Relaxed surfaces of SrRb4O4 (Cccm)

Miller indices refer to the conventional cell with roughly a = 7.1 Å, b = 18.1 Å, c = 6.8 Å. A slab's termination, or an adsorbate's site, needn't be the most stable one. Unless it was free, the lattice is the bulk crystal's, which may come from another functional.

A (131) slab (24 O, 24 Rb and 6 Sr atoms), relaxed in r2SCAN with the first 18 atoms held:
54
Lattice="9.5905 0 0 2.5136 11.6998 0 0 0 26.6021" pbc="T T F"
Rb 3.5 5.221 11.732
Rb 5.936 9.65 12.145
Sr 5.859 2.121 12.356
Rb 8.295 6.292 12.567
O 5.584 6.953 12.677
O 7.916 3.334 12.862
Rb 10.731 10.721 12.979
O 1.416 6.561 13.18
O 7.993 11.56 13.194
O 3.802 2.908 13.408
O 10.379 7.908 13.422
Rb 1.064 3.747 13.623
O 3.879 11.134 13.74
O 6.211 7.516 13.925
Rb 3.5 8.177 14.036
Sr 3.422 0.647 14.247
Rb 5.859 4.818 14.458
Rb 8.295 9.248 14.87
Rb 8.474 8.33 8.142
Rb 8.346 0.961 8.353
Rb 3.587 9.175 8.59
Sr 1.162 5.026 8.653
O 10.478 9.976 8.876
Rb 3.66 1.979 9.089
O 3.024 6.259 9.27
O 6.284 9.44 9.347
O 0.757 2.859 9.485
O 8.751 5.916 9.565
O 5.665 10.799 9.561
Rb 5.804 6.643 9.732
O 6.307 2.228 9.981
O 11.212 10.571 10.046
Rb 8.373 11.098 10.284
Sr 8.24 3.623 10.456
Rb 10.813 7.854 10.714
Rb 1.148 0.491 11.049
Rb 8.133 2.277 15.553
Rb 10.572 6.614 15.888
Sr 3.555 10.845 16.146
Rb 3.422 3.37 16.318
O 2.974 0.54 16.621
O 10.174 3.897 16.556
Rb 5.99 7.825 16.871
O 6.13 3.669 17.041
O 3.044 8.553 17.037
O 11.038 11.609 17.118
O 5.511 5.028 17.255
O 8.771 8.209 17.332
Rb 5.621 0.789 17.514
O 1.317 4.493 17.726
Sr 10.632 9.442 17.95
Rb 8.208 5.293 18.012
Rb 0.935 1.808 18.249
Rb 3.321 6.139 18.461

A (110) slab (16 O, 16 Rb and 4 Sr atoms), relaxed in r2SCAN with the first 11 atoms held:
36
Lattice="6.8359 0 0 0 9.822 0 0 0 28.5399" pbc="T T F"
O 0 6.799 12.443
O 3.418 3.904 12.506
Rb 1.709 8.913 12.987
Rb 5.127 8.913 12.987
O 0 1.522 13.374
Rb 1.709 5.392 14.27
Rb 5.127 5.392 14.27
O 3.418 7.644 14.763
O 3.418 9.088 15.189
Rb 1.709 1.518 15.682
Rb 5.127 1.518 15.682
Rb 1.025 4.182 7.972
O 2.42 6.305 8.385
O 3.516 7.082 9.025
Rb 1.647 8.817 9.282
Rb 5.045 9.079 9.506
O 0.096 3.202 10.289
Rb 5.286 5.491 10.46
Rb 1.961 5.702 10.933
O 3.456 0.66 11.138
O 6.824 7.645 11.199
Sr 1.741 2.289 11.787
Sr 5.159 2.339 11.768
O 0.204 5.411 16.547
Rb 5.327 7.835 16.788
Rb 1.911 7.889 17.199
O 6.83 0.21 17.622
O 3.427 2.819 17.556
Sr 5.274 4.426 17.877
Sr 1.886 4.625 18.167
O 3.788 6.16 18.542
O 6.729 9.141 18.834
Rb 1.645 1.413 19.388
Rb 5.168 1.471 19.435
O 0.062 3.641 19.402
Rb 5.796 6.898 20.146

A (111) slab (24 O, 24 Rb and 6 Sr atoms), relaxed in r2SCAN with the first 21 atoms held:
54
Lattice="9.5905 0 0 -2.359 9.5346 0 0 0 29.3196" pbc="T T F"
O 6.238 6.111 12.088
Sr -1.295 7.425 12.072
Rb 3.5 9.42 12.591
O 7.943 1.85 12.772
Rb 1.064 1.2 12.932
O 3.147 3.022 13.076
O 3.775 1.69 13.389
Rb 5.859 3.513 13.533
O 8.57 2.862 13.693
Rb 1.064 4.827 13.874
Sr 5.859 6.822 14.393
O -1.675 8.136 14.377
Rb 1.064 8.817 14.911
O 3.802 7.962 15.046
Rb 8.218 0.597 15.252
Rb 3.422 2.91 15.853
O 5.48 5.079 16.059
Rb 8.218 4.224 16.195
O 1.365 4.905 16.729
Sr 3.422 6.219 16.713
Rb -1.373 8.214 17.231
Rb 1.218 1.21 8.035
Rb 5.8 2.205 8.064
O 3.092 3.037 8.224
O 7.885 3.972 8.547
Rb 1.021 4.675 8.495
O 8.685 2.717 8.707
O 3.808 4.12 8.973
Rb 6.02 5.729 9.154
Sr 1.174 8.064 9.822
O 3.044 9.401 9.906
Rb 8.154 0.411 10.235
O -0.869 9.142 10.333
Rb 3.565 1.9 10.64
Rb 8.445 4.04 11.188
O 0.786 6.337 11.379
Rb 3.492 5.439 11.495
O 3.073 0.53 17.458
Rb 3.496 9.474 17.618
O 7.897 1.841 17.77
O 8.501 0.525 18.196
O 3.774 1.579 18.273
Rb 1.076 2.306 18.327
Rb 5.661 3.547 18.424
Sr 0.961 5.725 18.945
O 3.098 6.84 19.049
Rb 5.825 7.28 19.579
O -0.875 7.082 19.745
Rb 1.017 9.034 20.005
Rb 8.051 2.137 20.499
O 0.422 4.088 20.594
O 6.243 4.596 20.836
Rb 3.544 4.742 21.114
Sr -1.308 5.466 21.366
